Relaxed surfaces of Sr2La4Se6S20Hf10Tl (C2/m)

Miller indices refer to the conventional cell with roughly a = 6.2 Å, b = 18.1 Å, c = 19.6 Å, beta = 89.6°. A slab's termination, or an adsorbate's site, needn't be the most stable one. Unless it was free, the lattice is the bulk crystal's, which may come from another functional.

A (201) slab (40 Hf, 16 La, 80 S, 24 Se, 8 Sr and 4 Tl atoms), relaxed in r2SCAN with the first 64 atoms held:
172
Lattice="18.011 0 0 9.0055 19.8349 0 0 0 27.635" pbc="T T F"
Sr 9.005 0.167 11.569
S 3.598 5.675 11.821
S 7.213 5.694 11.847
S 10.798 5.694 11.847
S 14.413 5.675 11.821
S 18.011 5.703 11.861
S 9.005 13.622 12.061
S 12.633 13.688 12.106
S 16.208 13.696 12.086
S 19.814 13.696 12.086
S 23.389 13.688 12.106
Hf 5.398 4.1 12.619
Hf 12.613 4.1 12.619
Hf 16.202 4.087 12.64
Hf 19.819 4.087 12.64
Hf 9.005 4.086 12.663
Hf 18.011 12.014 12.849
Hf 7.197 12.014 12.872
Hf 10.814 12.014 12.872
Hf 14.403 12.001 12.893
Hf 21.619 12.001 12.893
S 3.627 2.413 13.406
S 7.202 2.405 13.427
S 10.809 2.405 13.427
S 14.384 2.413 13.406
S 18.011 2.479 13.452
S 5.408 10.426 13.691
S 9.005 10.397 13.652
S 12.603 10.426 13.691
S 16.218 10.406 13.665
S 19.804 10.406 13.665
Sr 18.011 15.934 13.944
La 11.956 15.906 14.056
La 24.066 15.906 14.056
Se 9.005 16.479 14.072
Se 14.948 16.542 14.109
Se 21.074 16.542 14.109
Tl 18.011 7.817 14.287
Se 12.069 18.927 14.465
Se 23.953 18.927 14.465
Se 18.011 18.99 14.503
La 15.061 19.563 14.518
La 20.961 19.563 14.518
Sr 9.005 19.535 14.631
S 5.408 5.208 14.883
S 9.005 5.236 14.923
S 12.603 5.208 14.883
S 16.218 5.228 14.909
S 19.804 5.228 14.909
S 7.202 13.229 15.148
S 10.809 13.229 15.148
S 18.011 13.155 15.123
S 14.384 13.221 15.168
S 21.638 13.221 15.168
Hf 3.608 3.633 15.681
Hf 7.197 3.62 15.702
Hf 10.814 3.62 15.702
Hf 14.403 3.633 15.681
Hf 18.011 3.62 15.725
Hf 9.005 11.548 15.911
Hf 16.202 11.547 15.934
Hf 19.819 11.547 15.934
Hf 5.398 11.534 15.955
Hf 12.613 11.534 15.955
Se 9.005 17.297 7.925
Sr 18.011 16.762 8.047
Se 14.946 17.312 8.063
Se 21.076 17.312 8.063
Se 9.005 0.033 8.288
S 5.39 5.641 8.336
S 12.621 5.641 8.336
La 11.972 16.745 8.276
La 24.05 16.745 8.276
S 16.267 5.637 8.38
S 19.755 5.637 8.38
Se 12.098 19.767 8.449
Se 23.924 19.767 8.449
S 18.011 13.707 8.507
Sr 18.011 0.438 8.615
S 9.005 5.985 8.62
La 6.05 0.295 8.695
La 11.961 0.295 8.695
Tl 18.011 8.019 8.846
S 7.192 14.019 8.789
S 10.819 14.019 8.789
S 14.375 14.092 8.933
S 21.647 14.092 8.933
Hf 3.609 4.625 9.641
Hf 14.402 4.625 9.641
Hf 18.011 4.51 9.747
Hf 7.209 4.675 9.656
Hf 10.802 4.675 9.656
Hf 9.005 12.625 9.885
Hf 16.203 12.633 9.903
Hf 19.819 12.633 9.903
Hf 12.616 12.633 9.973
Hf 23.406 12.633 9.973
S 1.821 2.823 10.29
S 16.19 2.823 10.29
S 5.39 2.862 10.252
S 12.621 2.862 10.252
S 9.005 2.968 10.268
S 7.218 10.942 10.441
S 10.793 10.942 10.441
S 18.011 10.947 10.497
S 14.426 10.963 10.467
S 21.596 10.963 10.467
Sr 9.005 16.391 10.937
La 15.031 16.216 11.022
La 20.991 16.216 11.022
Se 18.011 16.853 11.022
Tl 9.005 8.292 11.103
Se 12.042 16.999 11.138
Se 23.98 16.999 11.138
Se 14.954 19.297 11.449
Se 21.068 19.297 11.449
La 2.932 0.264 11.522
La 15.079 0.264 11.522
Se 9.005 19.43 11.466
S 1.779 1.86 16.444
S 5.361 1.865 16.374
S 12.65 1.865 16.374
S 16.232 1.86 16.444
S 9.005 1.932 16.477
S 7.204 9.858 16.722
S 10.807 9.858 16.722
S 14.433 9.899 16.791
S 21.589 9.899 16.791
S 18.011 9.954 16.869
Sr 9.005 15.473 17.005
La 15.098 15.517 16.963
La 20.924 15.517 16.963
Se 12.11 16.078 17.051
Se 23.912 16.078 17.051
Se 18.011 16.037 17.151
Se 14.973 18.452 17.363
Se 21.049 18.452 17.363
La 11.998 19.012 17.459
La 24.024 19.012 17.459
Se 9.005 18.522 17.588
Tl 9.005 7.32 17.705
Sr 18.011 19.012 17.789
S 18.011 4.595 18.016
S 7.159 4.56 18.11
S 10.852 4.56 18.11
S 3.617 4.484 18.159
S 14.394 4.484 18.159
S 16.14 12.818 18.213
S 19.882 12.818 18.213
S 9.005 12.637 18.326
S 12.596 12.65 18.272
S 23.426 12.65 18.272
Hf 5.405 2.727 18.615
Hf 12.606 2.727 18.615
Hf 1.773 2.858 18.684
Hf 9.005 2.891 18.697
Hf 16.238 2.858 18.684
Hf 7.185 10.892 18.919
Hf 10.826 10.892 18.919
Hf 14.38 10.973 18.975
Hf 21.642 10.973 18.975
Hf 18.011 11.172 18.992
S 3.547 1.29 19.52
S 14.464 1.29 19.52
S 7.239 1.522 19.733
S 10.772 1.522 19.733
S 9.005 9.618 19.973
S 18.011 2.005 20.129
S 5.405 9.837 20.178
S 12.606 9.837 20.178
S 16.24 10.189 20.32
S 19.782 10.189 20.32
